Relaxed structures from a DFT study of Ti on Ga's site next to interstitial O in Ga2O3 (C2/m)

They can include metastable forms and reference structures, such as a clean host or a free molecule. Learned potentials proposed many of the starting structures, and made any amorphous part.

A periodic cell (Ga67O103Ti, charge +2, net moment 1 μB), relaxed in HSE06:
171
Lattice="-3.3664 -4.563 -11.2802 -1.3865 -12.168 5.6401 -10.8923 6.084 -5.6401" pbc="T T T"
Ga -13.779 1.52 -15.62
Ga -13.541 -1.535 -15.24
O -13.172 1.519 -13.693
O -13.091 -4.57 -13.493
O -13.102 -1.492 -13.453
Ga -10.217 -3.057 -12.942
Ga -10.192 -0.019 -12.864
O -9.223 -4.57 -12.653
O -9.223 -1.541 -12.636
Ga -13.444 -6.082 -12.334
Ga -13.432 -3.076 -12.331
Ga -13.521 -0.132 -12.139
O -11.551 -6.086 -11.657
O -5.4 -4.559 -11.634
O -11.561 -3.035 -11.637
O -11.596 -0.004 -11.632
O -13.581 -7.636 -10.896
O -7.476 -6.074 -10.915
O -13.6 -4.571 -10.919
O -7.481 -3.043 -10.917
O -13.622 -1.555 -10.855
Ga -11.675 -7.535 -10.285
Ga -5.631 -6.108 -10.234
Ga -11.719 -4.544 -10.221
Ga -5.634 -3.019 -10.235
Ga -11.704 -1.53 -10.188
Ga -11.703 1.529 -10.206
Ti -11.728 -10.648 -10.128
O -9.779 -7.584 -9.939
O -3.71 -6.142 -9.926
O -9.81 -4.551 -9.912
O -9.801 -1.505 -9.91
O -9.796 1.523 -9.921
Ga -8.799 -9.103 -9.626
Ga -8.813 -6.061 -9.615
Ga -8.826 -3.032 -9.617
Ga -8.796 0.005 -9.617
O -11.854 -12.22 -9.098
O -11.855 -9.074 -9.098
O -5.934 -7.619 -9.069
O -12.051 -6.074 -9.078
O -5.897 -4.564 -9.081
O -12.053 -3.038 -9.056
O -5.935 -1.509 -9.073
O -12.063 0.015 -9.069
O -12.053 3.051 -9.068
O -13.258 -10.648 -8.213
O -8.384 -12.16 -7.853
O -8.383 -9.127 -7.85
O -8.35 -6.076 -7.846
O -8.349 -3.042 -7.849
O -8.349 0 -7.845
Ga -5.448 -13.693 -7.285
Ga -5.441 -10.648 -7.295
Ga -5.453 -7.613 -7.304
Ga -11.596 -6.068 -7.301
Ga -5.474 -4.563 -7.303
Ga -11.591 -3.032 -7.281
Ga -5.459 -1.514 -7.307
Ga -11.592 0.011 -7.289
Ga -11.597 3.053 -7.283
Ga -11.575 -9.103 -7.227
O -4.457 -12.173 -6.996
O -10.615 -10.646 -7.004
O -4.449 -9.123 -7.007
O -10.605 -7.584 -6.991
O -4.446 -6.074 -7.041
O -10.607 -4.556 -7.003
O -4.448 -3.05 -7.043
O -10.603 -1.51 -7.014
O -10.603 1.535 -7.006
O -10.605 4.583 -6.988
Ga -8.69 -13.685 -6.696
Ga -8.684 -10.645 -6.683
Ga -8.681 -7.597 -6.69
Ga -8.694 -4.559 -6.688
Ga -8.687 -1.524 -6.693
Ga -8.693 1.507 -6.689
Ga -2.632 -2.906 -6.502
O -6.812 -13.679 -6.008
O -6.796 -10.647 -6.01
O -12.979 -9.116 -5.994
O -6.793 -7.604 -6.011
O -12.941 -6.09 -6.002
O -6.795 -4.564 -6.005
O -6.793 -1.526 -6.007
O -6.793 1.518 -6.019
O -8.856 -12.163 -5.286
O -8.85 -9.124 -5.283
O -8.846 -6.084 -5.282
O -2.736 -4.559 -5.327
O -8.849 -3.043 -5.282
O -8.846 0.003 -5.282
O -8.828 3.071 -5.257
O -2.73 -1.484 -5.219
Ga -6.958 -12.165 -4.601
Ga -6.965 -9.132 -4.597
Ga -13.084 -7.583 -4.567
Ga -6.964 -6.089 -4.599
Ga -6.964 -3.05 -4.6
Ga -6.966 -0.019 -4.592
Ga -6.917 2.968 -4.646
O -5.099 -15.155 -4.283
O -5.039 -12.173 -4.256
O -5.056 -9.139 -4.267
O -11.181 -7.61 -4.258
O -5.038 -6.092 -4.293
O -11.183 -4.564 -4.258
O -5.037 -3.043 -4.293
O -11.182 -1.522 -4.268
O -5.056 0.008 -4.266
O -11.173 1.524 -4.256
Ga -4.039 -13.677 -3.961
Ga -4.055 -10.649 -3.983
Ga -10.185 -9.13 -3.983
Ga -10.191 -6.083 -3.994
Ga -4.076 -4.567 -3.969
Ga -10.194 -3.04 -3.991
Ga -10.192 -0.005 -3.988
Ga -4.096 -7.624 -3.931
Ga -4.097 -1.51 -3.935
O -7.304 -10.652 -3.442
O -7.294 -7.607 -3.439
O -7.291 -4.57 -3.44
O -7.293 -1.534 -3.441
O -7.305 1.511 -3.439
O -3.597 -13.716 -2.174
O -3.587 -10.635 -2.21
O -9.731 -9.139 -2.206
O -3.592 -7.605 -2.183
O -9.739 -6.088 -2.213
O -3.593 -4.566 -2.211
O -9.729 -3.035 -2.212
O -3.599 -1.52 -2.184
O -3.596 1.517 -2.2
Ga -6.826 -10.651 -1.675
Ga -6.831 -7.603 -1.666
Ga -6.831 -4.578 -1.668
Ga -6.833 -1.53 -1.669
O -5.839 -12.173 -1.372
O -5.85 -9.125 -1.375
O -5.838 -6.089 -1.371
O -5.852 -3.053 -1.381
O -11.985 -4.576 -1.337
Ga -3.926 -12.129 -1.051
Ga -10.058 -7.624 -1.09
Ga -10.055 -4.548 -1.094
Ga -3.936 -9.121 -1.033
Ga -3.926 -6.082 -1.035
Ga -3.942 -3.052 -1.046
Ga -3.946 0.004 -1.038
O -8.181 -7.568 -0.363
O -2.041 -6.077 -0.353
O -8.182 -4.605 -0.365
O -2.06 -3.049 -0.361
O -2.044 -9.122 -0.349
O -4.09 -10.644 0.359
O -4.095 -7.599 0.373
O -10.228 -6.087 0.365
O -4.102 -4.569 0.361
Ga -2.199 -10.628 1.043
Ga -2.204 -7.603 1.063
Ga -2.199 -4.57 1.05
O -6.408 -9.144 1.344
O -6.451 -6.08 1.349
Ga -5.425 -10.659 1.662
Ga -5.436 -7.621 1.653
O -2.552 -12.152 2.196
O -2.541 -9.126 2.22
O -2.539 -6.082 2.214
Ga -2.109 -12.16 3.955

A periodic cell (Ga67O103Ti, charge +1), relaxed in HSE06:
171
Lattice="-3.3664 -4.563 -11.2802 -1.3865 -12.168 5.6401 -10.8923 6.084 -5.6401" pbc="T T T"
Ga -13.554 1.5 -15.305
O -13.098 -4.569 -13.496
O -13.105 -1.544 -13.484
O -13.172 1.48 -13.477
Ga -10.209 -3.043 -12.933
Ga -10.206 -0.007 -12.94
O -9.211 -4.558 -12.647
O -9.219 -1.524 -12.643
Ga -13.418 -6.091 -12.365
Ga -13.442 -3.067 -12.325
Ga -13.458 -0.069 -12.302
O -11.542 -6.086 -11.653
O -11.568 0.006 -11.652
O -5.409 -4.559 -11.635
O -11.556 -3.043 -11.64
O -13.574 -7.606 -10.989
O -7.457 -6.075 -10.914
O -13.602 -4.567 -10.914
O -7.469 -3.036 -10.899
O -13.608 -1.52 -10.91
Ga -11.674 -10.669 -10.261
Ga -11.681 -7.615 -10.25
Ga -5.572 -6.089 -10.234
Ga -11.715 -4.572 -10.237
Ga -5.601 -3.049 -10.227
Ga -11.715 -1.531 -10.226
Ga -11.696 1.511 -10.224
O -9.776 -7.598 -9.928
O -3.656 -6.094 -9.903
O -9.804 -4.567 -9.908
O -9.807 -1.518 -9.909
O -9.793 1.517 -9.907
Ga -8.808 -9.129 -9.627
Ga -8.801 -6.078 -9.62
Ga -8.827 -3.043 -9.616
Ga -8.809 -0.004 -9.616
O -12.061 -12.164 -9.073
O -11.907 -9.165 -9.105
O -5.91 -7.608 -9.075
O -12.063 -6.1 -9.088
O -5.908 -4.569 -9.068
O -12.061 -3.05 -9.074
O -5.874 -1.518 -9.062
O -12.061 0.002 -9.082
O -12.039 3.039 -9.078
O -13.872 -8.2 -8.223
O -8.34 -12.175 -7.836
O -8.366 -9.124 -7.847
O -8.348 -6.081 -7.845
O -8.355 -3.044 -7.848
O -8.344 -0.003 -7.844
Ga -5.448 -10.658 -7.297
Ga -11.543 -9.134 -7.307
Ga -5.456 -7.624 -7.301
Ga -11.611 -6.087 -7.31
Ga -5.479 -4.596 -7.295
Ga -11.598 -3.044 -7.3
Ga -5.455 -1.509 -7.285
Ga -11.595 0.001 -7.304
Ga -11.589 3.044 -7.297
O -4.454 -12.179 -7.013
O -10.593 -10.666 -6.991
O -4.461 -9.137 -7.006
O -10.608 -7.594 -7
O -4.467 -6.1 -7.007
O -10.619 -4.571 -7.012
O -4.461 -3.071 -6.997
O -10.609 -1.522 -7.02
O -10.604 1.52 -7.016
O -10.604 4.57 -7.01
Ti -2.531 -3.067 -6.764
Ga -8.692 -13.683 -6.668
Ga -8.678 -10.647 -6.689
Ga -8.686 -7.601 -6.688
Ga -8.7 -4.564 -6.691
Ga -8.693 -1.523 -6.691
Ga -8.694 1.519 -6.686
O -6.785 -13.69 -5.989
O -6.798 -10.646 -6.004
O -12.935 -9.162 -6.016
O -6.797 -7.608 -6.005
O -12.982 -6.107 -6.026
O -6.805 -4.565 -6.003
O -6.797 -1.528 -6
O -6.812 1.534 -5.993
O -8.846 -12.176 -5.265
O -8.849 -9.124 -5.276
O -8.851 -6.084 -5.282
O -2.715 -4.517 -5.307
O -8.853 -3.043 -5.292
O -2.706 -1.543 -5.259
O -8.85 -0.003 -5.281
O -8.856 3.048 -5.276
Ga -6.97 -12.157 -4.59
Ga -6.957 -9.119 -4.596
Ga -13.099 -7.595 -4.564
Ga -6.961 -6.079 -4.597
Ga -6.968 -3.037 -4.594
Ga -6.964 0.002 -4.59
Ga -6.97 3.042 -4.585
O -5.067 -15.24 -4.264
O -5.04 -12.144 -4.304
O -5.041 -9.12 -4.262
O -11.191 -7.611 -4.28
O -5.038 -6.068 -4.284
O -11.186 -4.568 -4.279
O -5.048 -3.033 -4.281
O -11.186 -1.521 -4.279
O -11.185 1.515 -4.272
Ga -4.122 -13.703 -4.231
O -5.045 -0.001 -4.249
Ga -4.043 -10.632 -3.964
Ga -10.192 -9.128 -3.982
Ga -4.067 -7.593 -3.978
Ga -10.197 -6.092 -3.995
Ga -4.059 -4.547 -3.983
Ga -10.198 -3.042 -4.006
Ga -4.062 -1.522 -3.959
Ga -10.196 -0.004 -3.99
Ga -10.196 3.029 -3.979
O -7.29 -10.639 -3.433
O -7.29 -7.597 -3.438
O -7.295 -4.558 -3.444
O -7.298 -1.518 -3.436
O -7.298 1.52 -3.429
O -4.119 -13.507 -2.154
O -3.628 -10.615 -2.174
O -9.738 -9.128 -2.206
O -3.588 -7.576 -2.211
O -9.74 -6.097 -2.221
O -3.582 -4.546 -2.216
O -9.72 -3.046 -2.243
O -3.581 -1.514 -2.197
O -3.59 1.527 -2.177
Ga -6.866 -10.613 -1.653
Ga -6.836 -7.586 -1.663
Ga -6.821 -4.55 -1.676
Ga -6.828 -1.516 -1.664
O -5.855 -9.107 -1.359
O -5.838 -6.072 -1.386
O -11.983 -4.552 -1.359
O -5.834 -3.033 -1.385
O -5.897 -12.132 -1.3
Ga -10.075 -7.61 -1.052
Ga -10.044 -4.568 -1.095
Ga -3.938 -9.065 -1.05
Ga -3.93 -6.058 -1.05
Ga -3.926 -3.035 -1.043
Ga -3.935 -0.001 -1.033
Ga -4.003 -12.007 -0.889
O -2.05 -9.131 -0.361
O -8.184 -7.599 -0.368
O -2.043 -6.079 -0.365
O -8.171 -4.564 -0.391
O -2.038 -3.037 -0.361
O -4.11 -10.608 0.429
O -4.089 -7.602 0.359
O -10.223 -6.073 0.358
O -4.091 -4.557 0.357
Ga -2.203 -7.591 1.043
Ga -2.205 -4.563 1.048
Ga -2.195 -10.622 1.068
O -6.397 -6.102 1.347
O -6.442 -9.118 1.384
Ga -5.48 -10.637 1.711
Ga -5.423 -7.615 1.667
O -2.536 -12.152 2.209
O -2.546 -9.111 2.204
O -2.545 -6.083 2.208
Ga -2.084 -12.158 3.991
Ga -2.095 -9.123 3.971

A periodic cell (Ga67O103Ti, charge -1), relaxed in HSE06:
171
Lattice="-3.3664 -4.563 -11.2802 -1.3865 -12.168 5.6401 -10.8923 6.084 -5.6401" pbc="T T T"
Ga -13.54 1.51 -15.269
O -13.107 -4.538 -13.504
O -13.12 -1.508 -13.498
O -13.109 1.541 -13.485
Ga -10.164 -3.024 -12.965
Ga -10.187 0.036 -12.962
O -9.207 -4.561 -12.673
O -9.198 -1.498 -12.658
Ga -13.406 -6.052 -12.328
Ga -13.454 -3.024 -12.343
Ga -13.449 0.011 -12.334
O -11.566 -6.048 -11.679
O -11.531 -2.993 -11.691
O -11.547 0.009 -11.662
O -5.411 -4.566 -11.633
O -7.473 -6.089 -10.903
O -13.596 -4.518 -10.944
O -7.425 -3.005 -10.916
O -13.602 -1.505 -10.932
O -13.597 -7.6 -10.803
Ga -11.617 -4.434 -10.357
Ga -5.583 -6.084 -10.226
Ga -5.555 -3.041 -10.231
Ga -11.694 -1.465 -10.248
Ga -11.714 1.551 -10.239
O -9.698 -4.489 -9.994
Ti -11.846 -7.604 -9.889
O -9.832 -7.604 -9.859
O -3.665 -6.081 -9.904
O -9.773 -1.491 -9.918
O -9.801 1.533 -9.895
Ga -8.842 -9.148 -9.62
Ga -8.839 -6.061 -9.615
Ga -8.754 -2.99 -9.609
Ga -8.796 0.028 -9.62
O -11.77 -9.389 -9.178
O -11.773 -5.818 -9.181
O -12.022 -12.224 -9.101
O -5.912 -7.609 -9.075
O -5.924 -4.561 -9.077
O -12.014 -2.977 -9.11
O -5.854 -1.514 -9.063
O -12.048 0.028 -9.082
O -12.076 3.042 -9.048
O -12.603 -7.604 -8.167
O -8.329 -9.141 -7.86
O -8.331 -6.067 -7.853
O -8.34 -12.169 -7.836
O -8.353 -3.038 -7.826
O -8.346 0.004 -7.843
Ga -5.45 -10.659 -7.303
Ga -11.65 -9.042 -7.314
Ga -5.457 -7.611 -7.304
Ga -11.651 -6.17 -7.316
Ga -5.505 -4.589 -7.296
Ga -11.572 -3.074 -7.331
Ga -5.391 -1.516 -7.28
Ga -11.59 -0.011 -7.308
Ga -11.605 3.033 -7.287
O -4.435 -12.165 -7.009
O -10.622 -10.606 -6.985
O -4.472 -9.128 -7.021
O -4.477 -6.089 -7.018
O -10.629 -4.604 -6.987
O -10.602 -1.531 -7.017
O -10.61 1.514 -7.005
O -10.617 4.552 -6.995
O -10.505 -7.606 -6.871
O -4.538 -3.098 -6.919
Ga -8.668 -13.682 -6.682
Ga -8.711 -10.633 -6.687
Ga -8.66 -7.606 -6.699
Ga -8.729 -4.577 -6.675
Ga -8.686 -1.519 -6.681
Ga -8.699 1.522 -6.69
Ga -2.606 -3.055 -6.638
O -6.768 -13.68 -6.009
O -6.791 -10.648 -6.01
O -12.982 -9.148 -5.952
O -6.799 -7.608 -6.01
O -6.828 -4.573 -5.99
O -6.792 -1.518 -6.001
O -6.816 1.535 -5.998
O -12.975 -6.062 -5.947
O -8.834 -12.163 -5.269
O -8.825 -9.15 -5.257
O -8.838 -6.069 -5.252
O -2.736 -4.579 -5.268
O -8.861 -3.037 -5.267
O -8.854 -0.001 -5.283
O -8.859 3.037 -5.284
O -2.734 -1.52 -5.213
Ga -6.949 -12.156 -4.598
Ga -6.953 -9.13 -4.601
Ga -13.127 -7.6 -4.567
Ga -6.973 -6.072 -4.584
Ga -6.967 -3.044 -4.601
Ga -6.96 -0.022 -4.6
Ga -6.955 2.999 -4.595
O -5.038 -15.235 -4.294
O -5.037 -12.135 -4.299
O -5.036 -9.118 -4.274
O -5.054 -6.084 -4.273
O -11.174 -1.523 -4.27
O -11.191 1.523 -4.277
O -11.212 -7.608 -4.228
O -11.183 -4.56 -4.245
O -5.064 -3.046 -4.221
O -5.058 -0.011 -4.227
Ga -4.029 -10.631 -3.993
Ga -10.195 -9.115 -3.998
Ga -4.05 -7.595 -3.993
Ga -10.206 -6.092 -3.997
Ga -4.071 -4.565 -3.966
Ga -10.192 -3.045 -3.962
Ga -10.199 0.006 -3.992
Ga -10.205 3.044 -3.993
Ga -4.125 -13.684 -3.933
Ga -4.074 -1.531 -3.935
O -7.29 -10.64 -3.434
O -7.29 -7.607 -3.447
O -7.303 -4.552 -3.427
O -7.311 -1.529 -3.435
O -7.301 1.498 -3.441
O -3.591 -10.664 -2.209
O -9.745 -9.134 -2.214
O -3.594 -7.599 -2.217
O -9.743 -6.108 -2.221
O -3.596 -4.56 -2.196
O -9.761 -3.041 -2.175
O -3.593 -1.526 -2.173
O -3.594 1.518 -2.195
O -4.079 -13.687 -2.119
Ga -6.865 -10.612 -1.656
Ga -6.805 -7.595 -1.687
Ga -6.852 -4.543 -1.652
Ga -6.85 -1.519 -1.658
O -5.834 -9.115 -1.381
O -5.84 -6.067 -1.404
O -11.964 -4.566 -1.351
O -5.914 -12.107 -1.273
O -5.853 -3.033 -1.346
Ga -3.914 -9.129 -1.059
Ga -10.092 -7.62 -1.064
Ga -10.04 -4.594 -1.05
Ga -3.982 -12.152 -0.997
Ga -3.934 -6.083 -1.045
Ga -3.944 -3.045 -1.024
Ga -3.935 -0.002 -1.03
O -2.028 -9.132 -0.383
O -8.168 -7.644 -0.408
O -2.041 -6.084 -0.37
O -8.202 -4.589 -0.394
O -2.05 -3.047 -0.348
O -4.062 -7.631 0.347
O -10.233 -6.123 0.343
O -4.105 -10.634 0.373
O -4.106 -4.562 0.37
Ga -8.255 -6.208 0.927
Ga -2.199 -10.659 1.045
Ga -2.185 -7.617 1.027
Ga -2.217 -4.567 1.05
O -6.333 -6.158 1.281
O -6.415 -9.15 1.367
Ga -5.439 -10.669 1.671
Ga -5.384 -7.656 1.662
O -2.555 -12.156 2.24
O -2.525 -9.128 2.205
O -2.531 -6.1 2.198
Ga -2.077 -12.165 4.001
Ga -2.051 -9.127 3.98

A periodic cell (Ga67O103Ti, charge +2, net moment 1 μB), relaxed in DD-r2SCAN (26.5% exact exchange):
171
Lattice="-3.3153 -4.5262 -11.2031 -1.3831 -12.0698 5.6015 -10.7797 6.0349 -5.6015" pbc="T T T"
Ga -13.622 1.508 -15.504
O -13.062 1.51 -13.575
O -12.934 -4.532 -13.402
O -12.947 -1.478 -13.365
Ga -10.1 -3.035 -12.854
Ga -10.071 -0.023 -12.779
O -9.109 -4.535 -12.57
O -9.107 -1.532 -12.554
Ga -13.291 -6.033 -12.25
Ga -13.282 -3.049 -12.247
Ga -13.371 -0.126 -12.065
O -11.418 -6.038 -11.573
O -5.324 -4.523 -11.551
O -11.427 -3.01 -11.556
O -11.462 -0.002 -11.557
O -13.434 -7.576 -10.826
O -7.387 -6.027 -10.847
O -13.454 -4.535 -10.849
O -7.393 -3.02 -10.847
O -13.475 -1.543 -10.79
Ga -11.547 -7.477 -10.21
Ga -5.559 -6.061 -10.166
Ga -11.591 -4.509 -10.154
Ga -5.562 -2.995 -10.166
Ti -11.583 -10.564 -10.075
Ga -11.578 -1.518 -10.124
Ga -11.576 1.515 -10.142
O -9.668 -7.525 -9.868
O -3.658 -6.097 -9.857
O -9.688 1.51 -9.853
O -9.701 -4.515 -9.843
O -9.692 -1.493 -9.842
Ga -8.684 -9.027 -9.559
Ga -8.707 -6.012 -9.55
Ga -8.72 -3.008 -9.552
Ga -8.689 0.005 -9.551
O -11.737 -12.121 -9.032
O -11.739 -9.003 -9.033
O -5.871 -7.56 -9.009
O -11.928 -6.027 -9.015
O -5.831 -4.529 -9.022
O -11.929 -3.015 -8.997
O -5.871 -1.496 -9.013
O -11.939 0.013 -9.011
O -11.93 3.026 -9.009
O -13.148 -10.561 -8.147
O -8.279 -12.063 -7.799
O -8.278 -9.053 -7.795
O -8.246 -6.027 -7.794
O -8.246 -3.018 -7.797
O -8.247 0 -7.792
Ga -5.395 -7.553 -7.257
Ga -11.477 -6.018 -7.252
Ga -5.417 -4.527 -7.255
Ga -5.401 -1.502 -7.259
Ga -5.388 -13.583 -7.238
Ga -5.38 -10.563 -7.247
Ga -11.452 -9.028 -7.18
Ga -11.472 -3.008 -7.234
Ga -11.472 0.011 -7.244
Ga -11.479 3.028 -7.238
O -4.399 -12.076 -6.953
O -10.498 -10.561 -6.962
O -4.392 -9.049 -6.965
O -4.395 -6.027 -6.994
O -10.49 -4.518 -6.959
O -4.398 -3.026 -6.996
O -10.486 -1.498 -6.971
O -10.486 1.522 -6.964
O -10.486 -7.521 -6.947
O -10.491 4.545 -6.945
Ga -8.591 -13.577 -6.65
Ga -8.587 -10.56 -6.637
Ga -8.584 -7.535 -6.643
Ga -8.598 -4.522 -6.642
Ga -8.591 -1.512 -6.648
Ga -8.595 1.495 -6.644
Ga -2.595 -2.89 -6.466
O -6.733 -13.569 -5.965
O -6.717 -10.562 -5.966
O -12.843 -9.045 -5.956
O -6.715 -7.544 -5.966
O -12.804 -6.043 -5.96
O -6.719 -4.528 -5.96
O -6.715 -1.514 -5.963
O -6.714 1.506 -5.974
O -8.764 -12.065 -5.255
O -8.76 -9.051 -5.251
O -2.701 -4.523 -5.29
O -8.758 -3.019 -5.251
O -8.754 0.003 -5.25
O -8.755 -6.035 -5.249
O -2.697 -1.474 -5.192
O -8.735 3.046 -5.227
Ga -6.885 -12.067 -4.571
Ga -6.891 -9.058 -4.568
Ga -6.89 -6.04 -4.57
Ga -6.891 -3.025 -4.57
Ga -6.892 -0.019 -4.563
Ga -6.843 2.945 -4.61
Ga -12.955 -7.523 -4.54
O -5.044 -15.029 -4.254
O -4.984 -6.043 -4.26
O -4.983 -3.019 -4.26
O -4.985 -12.074 -4.227
O -5.002 -9.065 -4.237
O -11.069 -7.55 -4.229
O -11.071 -4.528 -4.227
O -11.069 -1.511 -4.237
O -5.001 0.007 -4.235
O -11.06 1.509 -4.227
Ga -4.004 -10.562 -3.957
Ga -10.076 -9.057 -3.955
Ga -10.082 -6.036 -3.966
Ga -10.083 -3.018 -3.964
Ga -10.082 -0.007 -3.961
Ga -3.988 -13.566 -3.936
Ga -4.043 -7.562 -3.908
Ga -4.023 -4.531 -3.943
Ga -4.043 -1.498 -3.911
Ga -10.064 3.001 -3.935
O -7.236 -10.566 -3.419
O -7.227 -7.546 -3.417
O -7.223 -4.534 -3.418
O -7.226 -1.522 -3.417
O -7.237 1.498 -3.415
O -3.55 -13.608 -2.163
O -3.54 -10.552 -2.197
O -9.626 -9.065 -2.192
O -3.543 -7.545 -2.172
O -9.635 -6.039 -2.197
O -3.545 -4.53 -2.197
O -9.624 -3.012 -2.197
O -3.549 -1.508 -2.172
O -3.547 1.503 -2.187
Ga -6.762 -10.567 -1.665
Ga -6.764 -7.544 -1.66
Ga -6.763 -4.541 -1.661
Ga -6.77 -1.518 -1.659
O -5.778 -12.077 -1.368
O -5.788 -9.054 -1.369
O -5.775 -6.041 -1.367
O -5.789 -3.028 -1.374
O -11.868 -4.54 -1.333
Ga -9.963 -7.563 -1.081
Ga -9.959 -4.512 -1.085
Ga -3.885 -12.035 -1.045
Ga -3.892 -9.05 -1.029
Ga -3.882 -6.034 -1.031
Ga -3.898 -3.027 -1.04
Ga -3.903 0.003 -1.032
O -8.096 -7.508 -0.36
O -2.014 -6.03 -0.35
O -8.097 -4.568 -0.362
O -2.035 -3.026 -0.357
O -2.019 -9.05 -0.345
O -4.053 -10.56 0.351
O -4.054 -7.539 0.363
O -10.138 -6.038 0.361
O -4.061 -4.533 0.352
Ga -2.18 -10.544 1.034
Ga -2.178 -4.535 1.039
Ga -2.182 -7.543 1.051
O -6.348 -9.07 1.337
O -6.377 -6.032 1.34
Ga -5.372 -7.563 1.642
Ga -5.369 -10.575 1.65
O -2.54 -12.055 2.178
O -2.529 -9.053 2.203
O -2.525 -6.035 2.197
Ga -2.102 -12.062 3.925

A periodic cell (Ga67O103Ti, charge +1), relaxed in DD-r2SCAN (26.5% exact exchange):
171
Lattice="-3.3153 -4.5262 -11.2031 -1.3831 -12.0698 5.6015 -10.7797 6.0349 -5.6015" pbc="T T T"
Ga -13.394 1.487 -15.198
O -12.943 -4.534 -13.403
O -12.951 -1.534 -13.391
O -13.013 1.462 -13.386
Ga -10.091 -0.01 -12.85
Ga -10.095 -3.021 -12.844
O -9.099 -4.523 -12.563
O -9.107 -1.514 -12.558
Ga -13.269 -6.043 -12.277
Ga -13.292 -3.044 -12.24
Ga -13.308 -0.071 -12.218
O -11.411 -6.038 -11.568
O -5.334 -4.523 -11.551
O -11.424 -3.02 -11.555
O -11.435 0.004 -11.567
O -13.431 -7.547 -10.909
O -7.369 -6.028 -10.843
O -13.457 -4.532 -10.843
O -7.381 -3.013 -10.828
O -13.463 -1.51 -10.839
Ga -11.545 -10.585 -10.19
Ga -11.557 -7.557 -10.177
Ga -5.502 -6.042 -10.164
Ga -11.588 -4.537 -10.166
Ga -5.53 -3.025 -10.157
Ga -11.589 -1.521 -10.156
Ga -11.568 1.496 -10.152
O -9.669 -7.537 -9.858
O -3.607 -6.046 -9.833
O -9.696 -4.531 -9.836
O -9.699 -1.507 -9.837
O -9.684 1.503 -9.834
Ga -8.705 -9.057 -9.561
Ga -8.696 -6.031 -9.553
Ga -8.722 -3.02 -9.549
Ga -8.703 -0.006 -9.548
O -11.938 -12.068 -9.009
O -11.776 -9.097 -9.04
O -5.847 -7.547 -9.011
O -11.942 -6.052 -9.024
O -5.844 -4.534 -9.006
O -11.939 -3.027 -9.011
O -5.81 -1.506 -9
O -11.94 0 -9.018
O -11.919 3.014 -9.015
O -13.708 -8.132 -8.159
O -8.238 -12.079 -7.781
O -8.267 -9.051 -7.793
O -8.247 -6.033 -7.791
O -8.254 -3.02 -7.793
O -8.243 -0.004 -7.789
Ga -11.421 -9.063 -7.254
Ga -5.397 -7.564 -7.251
Ga -11.494 -6.039 -7.259
Ga -11.481 -3.021 -7.25
Ga -11.479 -0.001 -7.253
Ga -5.388 -10.574 -7.246
Ga -5.423 -4.561 -7.245
Ga -5.399 -1.497 -7.235
Ga -11.472 3.018 -7.246
O -4.397 -12.083 -6.968
O -4.405 -9.065 -6.96
O -10.493 -7.533 -6.953
O -4.412 -6.052 -6.96
O -10.505 -4.536 -6.965
O -4.411 -3.047 -6.95
O -10.495 -1.511 -6.973
O -10.49 1.506 -6.971
O -10.49 4.531 -6.965
O -10.477 -10.584 -6.942
Ti -2.495 -3.043 -6.714
Ga -8.596 -13.575 -6.621
Ga -8.582 -10.562 -6.642
Ga -8.591 -7.541 -6.641
Ga -8.606 -4.528 -6.643
Ga -8.598 -1.512 -6.642
Ga -8.599 1.505 -6.638
O -6.722 -10.56 -5.959
O -12.793 -9.09 -5.965
O -6.72 -7.547 -5.959
O -12.85 -6.061 -5.983
O -6.729 -4.529 -5.956
O -6.722 -1.516 -5.954
O -6.707 -13.581 -5.943
O -6.736 1.52 -5.946
O -2.683 -4.484 -5.272
O -8.764 -3.02 -5.257
O -8.755 -12.08 -5.232
O -8.76 -9.051 -5.244
O -8.761 -6.036 -5.248
O -2.675 -1.531 -5.23
O -8.761 -0.005 -5.247
O -8.766 3.023 -5.243
Ga -6.899 -12.058 -4.559
Ga -6.886 -9.045 -4.565
Ga -6.889 -6.031 -4.565
Ga -6.896 -3.014 -4.561
Ga -6.893 0 -4.558
Ga -6.898 3.015 -4.553
Ga -12.966 -7.536 -4.534
O -4.991 -12.04 -4.277
O -4.986 -6.02 -4.251
O -5.01 -15.116 -4.227
Ga -4.076 -13.586 -4.191
O -4.99 -9.045 -4.23
O -11.078 -7.551 -4.246
O -11.076 -4.534 -4.246
O -4.995 -3.011 -4.247
O -11.076 -1.511 -4.246
O -4.992 -0.002 -4.217
O -11.075 1.501 -4.239
Ga -10.083 -9.056 -3.952
Ga -10.088 -6.044 -3.965
Ga -4.009 -4.513 -3.953
Ga -10.091 -3.02 -3.975
Ga -10.088 -0.006 -3.96
Ga -10.088 3.003 -3.951
Ga -3.994 -10.544 -3.938
Ga -4.017 -7.532 -3.949
Ga -4.012 -1.511 -3.931
O -7.227 -10.553 -3.409
O -7.225 -7.536 -3.413
O -7.229 -4.523 -3.419
O -7.231 -1.507 -3.411
O -7.231 1.506 -3.404
O -4.07 -13.39 -2.154
O -3.584 -10.529 -2.16
O -9.633 -9.056 -2.19
O -3.542 -7.516 -2.195
O -9.636 -6.049 -2.204
O -3.536 -4.511 -2.199
O -9.618 -3.024 -2.224
O -3.534 -1.503 -2.182
O -3.543 1.513 -2.162
Ga -6.774 -7.525 -1.651
Ga -6.759 -4.515 -1.663
Ga -6.766 -1.505 -1.651
Ga -6.807 -10.527 -1.642
O -5.796 -9.034 -1.352
O -5.778 -6.024 -1.38
O -11.866 -4.518 -1.352
O -5.774 -3.009 -1.378
O -5.841 -12.034 -1.293
Ga -9.947 -4.533 -1.082
Ga -3.898 -8.993 -1.04
Ga -9.976 -7.55 -1.043
Ga -3.889 -6.011 -1.04
Ga -3.885 -3.012 -1.034
Ga -3.893 -0.002 -1.024
Ga -3.966 -11.911 -0.888
O -2.027 -9.06 -0.354
O -8.103 -7.541 -0.361
O -2.021 -6.031 -0.357
O -8.09 -4.529 -0.383
O -2.016 -3.014 -0.353
O -4.075 -10.522 0.421
O -4.052 -7.541 0.354
O -10.128 -6.024 0.353
O -4.055 -4.521 0.352
Ga -2.185 -7.531 1.036
Ga -2.188 -4.527 1.042
Ga -2.179 -10.538 1.06
O -6.339 -6.056 1.339
O -6.385 -9.046 1.379
Ga -5.425 -10.552 1.7
Ga -5.368 -7.556 1.657
O -2.524 -12.057 2.193
O -2.533 -9.039 2.19
O -2.533 -6.035 2.195
Ga -2.087 -9.052 3.944
Ga -2.077 -12.062 3.962
